Relaxed structures from a DFT study of Pt2Si (I4/mmm); in tension along [110]

They can include metastable forms, forms that only their symmetry keeps from distorting, and reference structures, such as a clean host or a free molecule. Many lattices were held, and may come from another functional.

The crystal (Pt2Si), relaxed in r2SCAN with its tensile strain held at 1% and its other strains free:
{"group": "Fmmm", "cell": {"a": 5.578, "b": 5.632, "c": 5.92}, "sites": [["Pt", "8f", 0.25, 0.25, 0.25], ["Si", "4a", 0, 0, 0]]}

The crystal (Pt2Si), relaxed in r2SCAN with its tensile strain held at 2.5% and its other strains free:
{"group": "Fmmm", "cell": {"a": 5.582, "b": 5.716, "c": 5.847}, "sites": [["Pt", "8f", 0.25, 0.25, 0.25], ["Si", "4a", 0, 0, 0]]}

The crystal (Pt2Si), relaxed in r2SCAN with its tensile strain held at 1.75% and its other strains free:
{"group": "Fmmm", "cell": {"a": 5.577, "b": 5.674, "c": 5.895}, "sites": [["Pt", "8f", 0.25, 0.25, 0.25], ["Si", "4a", 0, 0, 0]]}

The crystal (Pt2Si), relaxed in r2SCAN with its tensile strain held at 2.13% and its other strains free:
{"group": "Fmmm", "cell": {"a": 5.578, "b": 5.695, "c": 5.877}, "sites": [["Pt", "8f", 0.25, 0.25, 0.25], ["Si", "4a", 0, 0, 0]]}

The crystal (Pt2Si), relaxed in PBEsol with its tensile strain held at 1% and its other strains free:
{"group": "Fmmm", "cell": {"a": 5.56, "b": 5.614, "c": 5.905}, "sites": [["Pt", "8f", 0.25, 0.25, 0.25], ["Si", "4a", 0, 0, 0]]}

The crystal (Pt2Si), relaxed in PBEsol with its tensile strain held at 2.5% and its other strains free:
{"group": "Fmmm", "cell": {"a": 5.565, "b": 5.697, "c": 5.829}, "sites": [["Pt", "8f", 0.25, 0.25, 0.25], ["Si", "4a", 0, 0, 0]]}

The crystal (Pt2Si), relaxed in PBEsol with its tensile strain held at 1.75% and its other strains free:
{"group": "Fmmm", "cell": {"a": 5.56, "b": 5.656, "c": 5.879}, "sites": [["Pt", "8f", 0.25, 0.25, 0.25], ["Si", "4a", 0, 0, 0]]}

The crystal (Pt2Si), relaxed in PBEsol with its tensile strain held at 1.38% and its other strains free:
{"group": "Fmmm", "cell": {"a": 5.56, "b": 5.635, "c": 5.892}, "sites": [["Pt", "8f", 0.25, 0.25, 0.25], ["Si", "4a", 0, 0, 0]]}

The crystal (Pt2Si), relaxed in PBEsol with its tensile strain held at 2.31% and its other strains free:
{"group": "Fmmm", "cell": {"a": 5.562, "b": 5.687, "c": 5.847}, "sites": [["Pt", "8f", 0.25, 0.25, 0.25], ["Si", "4a", 0, 0, 0]]}

The crystal (Pt2Si), relaxed in PBEsol with its tensile strain held at 2.11% and its other strains free:
{"group": "Fmmm", "cell": {"a": 5.561, "b": 5.676, "c": 5.861}, "sites": [["Pt", "8f", 0.25, 0.25, 0.25], ["Si", "4a", 0, 0, 0]]}

The crystal (Pt2Si), relaxed in RPBE with its tensile strain held at 1% and its other strains free:
{"group": "Fmmm", "cell": {"a": 5.642, "b": 5.698, "c": 6.013}, "sites": [["Pt", "8f", 0.25, 0.25, 0.25], ["Si", "4a", 0, 0, 0]]}

The crystal (Pt2Si), relaxed in RPBE with its tensile strain held at 2.5% and its other strains free:
{"group": "Fmmm", "cell": {"a": 5.646, "b": 5.782, "c": 5.937}, "sites": [["Pt", "8f", 0.25, 0.25, 0.25], ["Si", "4a", 0, 0, 0]]}

The crystal (Pt2Si), relaxed in RPBE with its tensile strain held at 1.75% and its other strains free:
{"group": "Fmmm", "cell": {"a": 5.642, "b": 5.74, "c": 5.986}, "sites": [["Pt", "8f", 0.25, 0.25, 0.25], ["Si", "4a", 0, 0, 0]]}

The crystal (Pt2Si), relaxed in RPBE with its tensile strain held at 1.38% and its other strains free:
{"group": "Fmmm", "cell": {"a": 5.642, "b": 5.719, "c": 5.999}, "sites": [["Pt", "8f", 0.25, 0.25, 0.25], ["Si", "4a", 0, 0, 0]]}

The crystal (Pt2Si), relaxed in RPBE with its tensile strain held at 2.31% and its other strains free:
{"group": "Fmmm", "cell": {"a": 5.644, "b": 5.772, "c": 5.955}, "sites": [["Pt", "8f", 0.25, 0.25, 0.25], ["Si", "4a", 0, 0, 0]]}

The crystal (Pt2Si), relaxed in RPBE with its tensile strain held at 2.11% and its other strains free:
{"group": "Fmmm", "cell": {"a": 5.643, "b": 5.76, "c": 5.967}, "sites": [["Pt", "8f", 0.25, 0.25, 0.25], ["Si", "4a", 0, 0, 0]]}
